Relaxed structures: Cmc21 Ag5SbS4(010) on Fd-3m C(111)

1 cell of Ag5SbS4(010) on 12 of C(111), with [100] along [01-1]; the film is strained by +1.6% and −3.0% in the plane and +1.3% along its normal. The learned potential PET-MAD placed the film on the substrate, for up to three pairs of terminations. DFT then relaxed up to 6 Å on each side of the interface, with the rest of the substrate held and the rest of the film rigid, and the same atoms of each slab alone.

The interface (40 Ag, 168 C, 12 H, 32 S and 8 Sb atoms), relaxed in r2SCAN+rVV10:
260
Lattice="-3.7747 -6.5379 0 7.5494 -4.3586 0 0 0 53.76" pbc="T T F"
H 1.26 -7.991 6.816
H 3.776 -7.991 6.816
H -2.515 -5.812 6.816
H 0.002 -5.812 6.816
H 2.518 -5.812 6.816
H 5.035 -5.812 6.816
H -1.257 -3.633 6.816
H 1.26 -3.632 6.816
H 3.776 -3.632 6.816
H 6.293 -3.633 6.816
H 0.002 -1.453 6.816
H 2.518 -1.453 6.816
C 1.259 -7.991 7.916
C 3.775 -7.991 7.916
C -2.516 -5.812 7.916
C 0 -5.812 7.916
C 2.517 -5.812 7.916
C 5.033 -5.812 7.916
C -1.258 -3.633 7.916
C 1.259 -3.633 7.916
C 3.775 -3.633 7.916
C 6.292 -3.633 7.916
C 0 -1.453 7.916
C 2.517 -1.453 7.916
C 3.775 -9.444 8.4
C 0.001 -7.265 8.4
C 2.517 -7.265 8.4
C 5.034 -7.265 8.4
C -1.258 -5.086 8.4
C 1.259 -5.086 8.4
C 3.775 -5.086 8.4
C 6.292 -5.086 8.4
C 0.001 -2.906 8.4
C 2.517 -2.906 8.4
C 5.034 -2.906 8.4
C 1.259 -0.727 8.4
C 3.775 -9.444 9.942
C 0 -7.265 9.942
C 2.517 -7.265 9.942
C 5.033 -7.265 9.942
C -1.258 -5.085 9.942
C 1.258 -5.085 9.942
C 3.775 -5.085 9.942
C 6.291 -5.085 9.942
C 0 -2.906 9.942
C 2.517 -2.906 9.942
C 5.033 -2.906 9.942
C 1.258 -0.727 9.942
C 2.517 -8.718 10.455
C -1.258 -6.538 10.455
C 1.259 -6.538 10.455
C 3.775 -6.538 10.455
C -2.516 -4.359 10.455
C 0 -4.359 10.455
C 2.517 -4.359 10.455
C 5.033 -4.359 10.455
C -1.258 -2.18 10.455
C 1.259 -2.18 10.455
C 3.775 -2.18 10.455
C 0 -0.001 10.455
C 2.516 -8.717 11.992
C -1.258 -6.538 11.992
C 1.258 -6.538 11.992
C 3.775 -6.538 11.992
C -2.516 -4.359 11.992
C 0 -4.359 11.992
C 2.517 -4.359 11.992
C 5.033 -4.359 11.992
C -1.258 -2.179 11.992
C 1.258 -2.179 11.992
C 3.775 -2.179 11.992
C 0 0 11.992
C 1.258 -7.991 12.506
C 3.775 -7.991 12.506
C -2.516 -5.811 12.506
C 0 -5.811 12.506
C 2.517 -5.811 12.506
C 5.033 -5.811 12.506
C -1.258 -3.632 12.506
C 1.258 -3.632 12.506
C 3.775 -3.632 12.506
C 6.291 -3.632 12.506
C 0 -1.453 12.506
C 2.516 -1.453 12.506
C 1.258 -7.991 14.047
C 3.775 -7.991 14.047
C -2.516 -5.811 14.047
C 0 -5.811 14.047
C 2.517 -5.811 14.047
C 5.033 -5.811 14.047
C -1.258 -3.632 14.047
C 1.258 -3.632 14.047
C 3.775 -3.632 14.047
C 6.291 -3.632 14.047
C 0 -1.453 14.047
C 2.516 -1.453 14.047
C 3.775 -9.444 14.561
C 0 -7.264 14.561
C 2.516 -7.264 14.561
C 5.033 -7.264 14.561
C -1.258 -5.085 14.561
C 1.258 -5.085 14.561
C 3.775 -5.085 14.561
C 6.291 -5.085 14.561
C 0 -2.906 14.561
C 2.516 -2.906 14.561
C 5.033 -2.906 14.561
C 1.258 -0.726 14.561
C 3.775 -9.444 16.102
C 0 -7.264 16.102
C 2.516 -7.264 16.102
C 5.033 -7.264 16.102
C -1.258 -5.085 16.102
C 1.258 -5.085 16.102
C 3.775 -5.085 16.102
C 6.291 -5.085 16.102
C 0 -2.906 16.102
C 2.516 -2.906 16.102
C 5.033 -2.906 16.102
C 1.258 -0.726 16.102
C 2.516 -8.717 16.615
C -1.258 -6.538 16.615
C 1.258 -6.538 16.615
C 3.775 -6.538 16.615
C -2.516 -4.359 16.615
C 0 -4.359 16.615
C 2.517 -4.359 16.615
C 5.033 -4.359 16.615
C -1.258 -2.179 16.615
C 1.258 -2.179 16.615
C 3.775 -2.179 16.615
C 0 0 16.615
C 0.003 -8.717 18.19
C 2.513 -8.716 18.16
C -1.258 -6.544 18.164
C 1.256 -6.535 18.179
C 3.773 -6.535 18.154
C 6.288 -6.535 18.158
C -2.514 -4.358 18.153
C -0.004 -4.363 18.172
C 2.514 -4.36 18.172
C 5.038 -4.355 18.167
C 1.255 -2.184 18.162
C 0.001 -0.004 18.151
C -2.511 -5.816 18.632
C 3.781 -3.627 18.644
C 2.526 -10.168 18.658
C 1.262 -7.985 18.691
C 3.774 -7.996 18.652
C -0.007 -5.814 18.681
C 2.512 -5.812 18.673
C 5.037 -5.807 18.659
C -1.261 -3.628 18.668
C 1.255 -3.639 18.667
C -0.006 -1.454 18.659
C 2.507 -1.461 18.661
C 3.781 -7.988 20.182
C -2.505 -5.823 20.216
C 2.513 -5.812 20.229
C 5.035 -5.805 20.206
C 1.268 -3.644 20.238
C 6.292 -3.635 20.248
C 0 -1.446 20.237
C -0.003 -5.817 20.338
C -1.266 -3.628 20.308
C 2.516 -1.464 20.34
C 1.259 -7.987 20.365
C 3.777 -3.643 20.444
C -1.268 -5.082 20.589
C 2.513 -2.913 20.619
C 5.038 -2.913 20.606
C 1.259 -0.731 20.58
C 3.798 -9.441 20.708
C 2.558 -7.254 20.717
C 5.009 -7.246 20.687
C 1.265 -5.086 20.729
C 3.776 -5.134 20.736
C 6.284 -5.092 20.714
C 0.026 -2.897 20.743
C -0.012 -7.273 20.853
S 4.072 -9.463 22.521
Sb 3.876 -6.638 22.56
S 0.241 -2.772 22.552
Ag 6.367 -4.95 22.901
Ag -0.373 -7.601 23.003
Ag 1.169 -5.057 22.959
Ag 1.965 -8.547 24.719
Ag 3.829 -4.193 24.725
S 1.959 -6.077 25.066
S -1.966 -3.798 25.121
S 2.433 -2.01 25.067
Ag -1.662 -6.17 25.345
S 6.304 -4.386 25.278
Ag 0.18 -2.724 25.712
Ag 5.048 -6.247 26.662
Ag 3.847 -8.799 26.847
Ag 3.444 -2.545 27.266
Sb 1.262 -5.693 27.415
S 1.747 -7.995 28.092
S 3.499 -4.93 28.085
S -2.16 -6.024 28.47
S -0.144 -2.546 28.462
Sb 6.99 -4.636 29.27
Ag -1.99 -3.783 29.612
Ag -0.562 -7.399 29.84
Ag 1.831 -3.307 29.836
Ag 2.326 -7.966 30.621
Ag 3.809 -5.467 30.611
S 0.75 -5.41 31.034
S 3.984 -2.897 31.207
S 0.207 -0.72 31.586
S 4.527 -7.585 31.759
Ag -1.454 -5.785 32.168
Ag 0.033 -3.292 32.183
Ag 3.214 -9.571 32.955
Ag 5.609 -5.48 32.956
Ag 1.786 -5.959 33.18
Sb 3.214 -2.459 33.521
S 1.612 -8.199 34.323
S 3.634 -4.726 34.329
S -2.031 -5.815 34.7
S -0.273 -2.755 34.708
Sb 5.102 -7.905 35.508
Ag -0.103 -0.514 35.85
Ag -0.056 -6.575 36.074
Ag 1.325 -4.13 36.078
Ag 1.922 -8.736 36.849
Ag 4.213 -4.697 36.859
S 2.637 -2.141 37.272
S 2.097 -6.166 37.445
S -1.68 -3.989 37.824
S 6.414 -4.316 37.997
Ag -1.854 -6.561 38.42
Ag 0.433 -2.516 38.406
Ag 3.721 -8.749 39.194
Ag 5.102 -6.302 39.193
Ag 3.673 -2.69 39.418
Sb 1.327 -5.728 39.759
S 1.747 -7.995 40.567
S 3.499 -4.93 40.56
S -2.16 -6.024 40.946
S -0.144 -2.546 40.938
Sb 6.996 -4.638 41.771
Ag 5.361 -8.036 41.879
Ag -0.473 -7.412 42.232
Ag 1.911 -3.311 42.207
Ag 2.329 -7.967 43.113
Ag 3.789 -5.458 43.094
S 0.757 -5.386 43.546
S 3.974 -2.885 43.687
S 4.609 -7.613 44.202
Ag -1.599 -5.702 44.237
Ag -0.078 -3.166 44.248
S 0.16 -0.677 44.191
Ag 3.109 -9.486 45.432
Ag 5.486 -5.393 45.421
Ag 1.914 -6.062 45.592
Sb 3.305 -2.514 46.116
S 1.629 -8.187 46.889
S 3.622 -4.761 46.883

The strained slab of Cmc21 Ag5SbS4(010) alone (40 Ag, 32 S and 8 Sb atoms), relaxed in r2SCAN+rVV10:
80
Lattice="-3.7747 -6.5379 0 7.5494 -4.3586 0 0 0 38.4" pbc="T T F"
S -2.134 -5.859 6.839
S -0.333 -2.732 6.839
Sb 5.11 -7.96 7.591
Ag -0.039 -0.625 8.136
Ag -0.258 -6.479 8.287
Ag 1.134 -4.061 8.278
Ag 1.69 -8.623 9.453
S 1.953 -6.13 9.542
Ag 3.966 -4.617 9.468
S 2.634 -2.171 9.526
S -1.781 -3.978 10.027
S 6.32 -4.293 10.165
Ag -1.979 -6.537 10.585
Ag 0.325 -2.517 10.562
Ag 3.69 -8.75 11.479
Ag 5.083 -6.318 11.47
Ag 3.365 -2.567 11.864
Sb 1.246 -5.725 11.951
S 1.654 -7.989 12.777
S 3.407 -4.924 12.77
S -0.236 -2.54 13.148
S -2.253 -6.018 13.156
Sb 6.897 -4.629 13.956
Ag -2.083 -3.776 14.297
Ag -0.655 -7.392 14.526
Ag 1.739 -3.3 14.521
Ag 2.234 -7.96 15.307
Ag 3.717 -5.46 15.296
S 0.657 -5.404 15.719
S 3.892 -2.891 15.892
S 0.115 -0.714 16.271
S 4.434 -7.579 16.445
Ag -1.547 -5.778 16.854
Ag -0.059 -3.286 16.868
Ag 3.122 -9.565 17.64
Ag 5.517 -5.474 17.642
Ag 1.693 -5.953 17.865
Sb 3.122 -2.452 18.206
S 1.519 -8.193 19.008
S 3.542 -4.72 19.015
S -2.123 -5.809 19.386
S -0.365 -2.748 19.394
Sb 5.01 -7.898 20.194
Ag -0.195 -0.507 20.535
Ag -0.148 -6.569 20.759
Ag 1.233 -4.123 20.764
Ag 1.829 -8.729 21.534
Ag 4.121 -4.691 21.545
S 2.545 -2.135 21.957
S 2.005 -6.16 22.13
S -1.772 -3.983 22.509
S 6.322 -4.31 22.683
Ag -1.946 -6.555 23.106
Ag 0.341 -2.51 23.092
Ag 3.629 -8.743 23.88
Ag 5.009 -6.296 23.878
Ag 3.581 -2.684 24.103
Sb 1.235 -5.721 24.444
S 3.407 -4.924 25.246
S 1.654 -7.989 25.253
S -2.253 -6.018 25.631
S -0.236 -2.54 25.623
Sb 6.904 -4.632 26.457
Ag 5.269 -8.03 26.564
Ag -0.566 -7.406 26.918
Ag 1.819 -3.304 26.892
Ag 2.236 -7.961 27.799
Ag 3.697 -5.451 27.78
S 0.665 -5.379 28.231
S 3.882 -2.878 28.372
S 4.517 -7.607 28.888
Ag -1.691 -5.696 28.923
Ag -0.17 -3.159 28.933
S 0.068 -0.67 28.876
Ag 3.017 -9.48 30.117
Ag 5.394 -5.386 30.107
Ag 1.821 -6.055 30.277
Sb 3.212 -2.508 30.801
S 1.536 -8.18 31.574
S 3.53 -4.755 31.568
